Relaxed structures from a DFT study of WF6 adsorbed on hydroxylated monoclinic ZrO2(-111), with 4.5 bridging OH per nm²

They can include metastable forms and reference structures, such as a clean host or a free molecule. Learned potentials proposed many of the starting structures, and made any amorphous part.

A slab (F6H12O78WZr36), relaxed in r2SCAN+rVV10 with the first 45 atoms held:
133
Lattice="11.9703 0 0 -4.9808 11.1149 0 0 0 31" pbc="T T F"
H 0.136 2.003 5.001
H 6.455 5.707 5.001
H 0.808 9.414 5
H 7.439 2.711 5.131
H 1.79 6.416 5.131
H -3.862 10.115 5.135
O -0.314 2.757 5.399
O 6.005 6.461 5.4
O 0.357 10.167 5.4
O 7.946 3.331 5.665
O 2.297 7.037 5.664
O -3.355 10.739 5.665
O 10.665 0.424 6.316
O 5.014 4.129 6.315
O -0.636 7.834 6.316
O 4.149 0.677 6.63
O 8.146 0.699 6.563
Zr 9.684 2.355 6.648
O -1.501 4.382 6.631
O 2.496 4.404 6.561
Zr 4.033 6.059 6.648
O -3.155 8.109 6.562
O 4.819 8.087 6.63
Zr -1.617 9.764 6.647
Zr 3.741 2.632 7.046
Zr -1.91 6.337 7.046
Zr 4.411 10.042 7.046
Zr 6.226 0.108 7.101
Zr 0.575 3.813 7.1
Zr 6.894 7.518 7.101
O 1.75 2.014 7.175
O 8.07 5.719 7.178
O 2.42 9.424 7.178
Zr 0.501 0.4 7.405
Zr 6.821 4.106 7.405
Zr 1.17 7.811 7.405
O 5.89 2.14 7.743
O 0.24 5.845 7.743
O 6.559 9.55 7.743
O -0.659 2.231 8.026
O 5.661 5.936 8.027
O 0.011 9.641 8.027
O 8.57 3.07 8.241
O 2.919 6.775 8.241
O -2.731 10.48 8.24
O 3.797 3.024 8.993
O -1.848 6.727 8.973
O 4.463 10.421 8.986
O 6.683 0.185 9.326
O 1.046 3.9 9.321
O 7.339 7.604 9.304
O 0.249 0.329 9.547
O 6.557 4.02 9.542
O 0.919 7.72 9.552
Zr -0.085 5.73 9.837
Zr 6.226 9.447 9.839
Zr 5.547 2.037 9.868
O 4.243 0.463 10.008
O -1.406 4.169 9.996
O 4.913 7.876 10.054
Zr -0.278 2.352 10.167
Zr 6.047 6.039 10.158
Zr 0.391 9.743 10.174
Zr 8.619 3.556 10.251
Zr 2.971 7.25 10.29
Zr -2.681 10.973 10.257
O 9.744 1.728 10.417
O 4.097 5.44 10.438
O -1.557 9.138 10.414
Zr 8.418 0.164 10.58
Zr 2.808 3.858 10.61
Zr -2.881 7.574 10.553
O 1.787 1.895 10.913
O 8.102 5.582 10.854
O 2.461 9.262 10.912
O 7.303 2 11.106
O 1.643 5.686 11.126
O -4.007 9.405 11.085
O -1.141 6.577 11.403
O 5.206 10.31 11.43
O 4.549 2.886 11.467
O -0.218 2.867 12.185
O 6.105 6.5 12.195
O 0.455 10.261 12.187
O 8.97 3.659 12.386
O -2.32 11.031 12.373
O 3.34 7.314 12.521
O 8.086 0.055 12.679
O -3.202 7.47 12.651
O 2.566 3.842 12.754
Zr 1.493 1.79 13.034
Zr 7.859 5.468 13.01
Zr 2.184 9.188 13.049
O 0.877 7.592 13.149
O 0.267 0.205 13.248
Zr 7.742 2.086 13.321
O 6.558 3.882 13.282
Zr 1.969 5.779 13.339
Zr -1.114 6.976 13.335
Zr -3.503 9.511 13.303
Zr 5.245 10.728 13.356
Zr 4.612 3.207 13.498
O 0.095 5.205 13.739
O 5.8 1.476 13.77
O 9.826 1.547 13.758
Zr -1.376 3.551 13.786
Zr 5.146 7.434 13.755
O -1.473 8.925 13.797
O 6.506 8.976 13.751
Zr -0.688 10.944 13.767
O 3.294 1.7 14.041
O -2.345 5.464 14.112
O 3.996 9.216 14.114
O 4.181 5.392 14.273
O 6.865 6.383 14.634
O 0.363 2.596 14.736
O 1.041 9.982 14.739
O 8.63 3.126 15.017
O -2.658 10.54 15.019
F 2.367 6.813 15.153
H 0.906 3.168 15.298
H 1.883 0.171 15.445
H 0.911 9.344 15.449
H 8.163 3.829 15.48
F 2.196 4.506 15.509
F 4.538 3.505 15.634
H 6.906 6.24 15.583
O 4.683 7.239 15.899
W 3.821 5.388 16.171
H 4.057 7.925 16.162
F 5.545 5.265 16.861
F 2.964 6.474 17.425
F 3.443 4.212 17.571

A slab (F6H12O78WZr36), relaxed in r2SCAN+rVV10 with the first 45 atoms held:
133
Lattice="11.9703 0 0 -4.9808 11.1149 0 0 0 31" pbc="T T F"
H 0.136 2.003 5.001
H 6.455 5.707 5.001
H 0.808 9.414 5
H 7.439 2.711 5.131
H 1.79 6.416 5.131
H -3.862 10.115 5.135
O -0.314 2.757 5.399
O 6.005 6.461 5.4
O 0.357 10.167 5.4
O 7.946 3.331 5.665
O 2.297 7.037 5.664
O -3.355 10.739 5.665
O 10.665 0.424 6.316
O 5.014 4.129 6.315
O -0.636 7.834 6.316
O 4.149 0.677 6.63
O 8.146 0.699 6.563
Zr 9.684 2.355 6.648
O -1.501 4.382 6.631
O 2.496 4.404 6.561
Zr 4.033 6.059 6.648
O -3.155 8.109 6.562
O 4.819 8.087 6.63
Zr -1.617 9.764 6.647
Zr 3.741 2.632 7.046
Zr -1.91 6.337 7.046
Zr 4.411 10.042 7.046
Zr 6.226 0.108 7.101
Zr 0.575 3.813 7.1
Zr 6.894 7.518 7.101
O 1.75 2.014 7.175
O 8.07 5.719 7.178
O 2.42 9.424 7.178
Zr 0.501 0.4 7.405
Zr 6.821 4.106 7.405
Zr 1.17 7.811 7.405
O 5.89 2.14 7.743
O 0.24 5.845 7.743
O 6.559 9.55 7.743
O -0.659 2.231 8.026
O 5.661 5.936 8.027
O 0.011 9.641 8.027
O 8.57 3.07 8.241
O 2.919 6.775 8.241
O -2.731 10.48 8.24
O 3.798 3.023 8.993
O -1.847 6.726 8.974
O 4.464 10.421 8.986
O 6.683 0.184 9.328
O 1.046 3.901 9.32
O 7.34 7.604 9.304
O 0.248 0.328 9.547
O 6.557 4.021 9.542
O 0.919 7.72 9.552
Zr -0.085 5.731 9.839
Zr 6.226 9.446 9.839
Zr 5.547 2.038 9.868
O 4.244 0.462 10.009
O -1.405 4.17 9.993
O 4.913 7.875 10.051
Zr -0.277 2.352 10.166
Zr 8.62 3.558 10.249
Zr 6.048 6.039 10.159
Zr 0.389 9.741 10.175
Zr 2.972 7.249 10.29
Zr -2.68 10.974 10.256
O 9.744 1.728 10.419
O 4.099 5.439 10.44
O -1.559 9.138 10.411
Zr 8.418 0.164 10.578
Zr 2.808 3.856 10.61
Zr -2.88 7.574 10.555
O 1.786 1.897 10.909
O 8.103 5.583 10.853
O 2.462 9.26 10.914
O 7.304 2.002 11.104
O 1.646 5.685 11.124
O -4.007 9.406 11.085
O -1.142 6.577 11.409
O 5.202 10.307 11.429
O 4.549 2.881 11.469
O -0.217 2.869 12.185
O 6.108 6.507 12.194
O 0.446 10.248 12.192
O 8.977 3.665 12.384
O -2.325 11.038 12.369
O 3.347 7.314 12.525
O 8.085 0.06 12.678
O -3.205 7.47 12.653
O 2.565 3.839 12.753
Zr 1.495 1.788 13.031
Zr 7.863 5.473 13.01
Zr 2.18 9.183 13.049
O 0.881 7.589 13.134
O 0.262 0.207 13.241
Zr 7.745 2.095 13.311
O 6.558 3.887 13.263
Zr 1.971 5.776 13.336
Zr -1.109 6.983 13.342
Zr -3.507 9.514 13.296
Zr 5.242 10.731 13.353
Zr 4.616 3.213 13.5
O 0.1 5.205 13.742
O 5.814 1.486 13.806
O 9.824 1.55 13.763
Zr -1.372 3.555 13.785
Zr 5.145 7.434 13.757
O -1.476 8.936 13.772
O 6.497 8.98 13.75
Zr -0.69 10.943 13.774
O 3.301 1.696 14.036
O -2.341 5.467 14.113
O 3.982 9.228 14.129
O 4.188 5.379 14.269
O 6.863 6.384 14.634
O 0.364 2.592 14.735
O 1.034 9.965 14.736
O 8.621 3.131 15.014
O -2.664 10.542 15.013
F 2.373 6.77 15.162
H 0.908 3.159 15.301
H 1.875 0.168 15.444
H 8.152 3.836 15.475
F 2.212 4.469 15.521
H 1.505 10.377 15.465
F 4.557 3.494 15.635
H 6.898 6.238 15.583
O 4.675 7.234 15.895
W 3.822 5.375 16.171
H 4.035 7.911 16.15
F 5.554 5.268 16.849
F 2.974 6.455 17.433
F 3.468 4.198 17.577
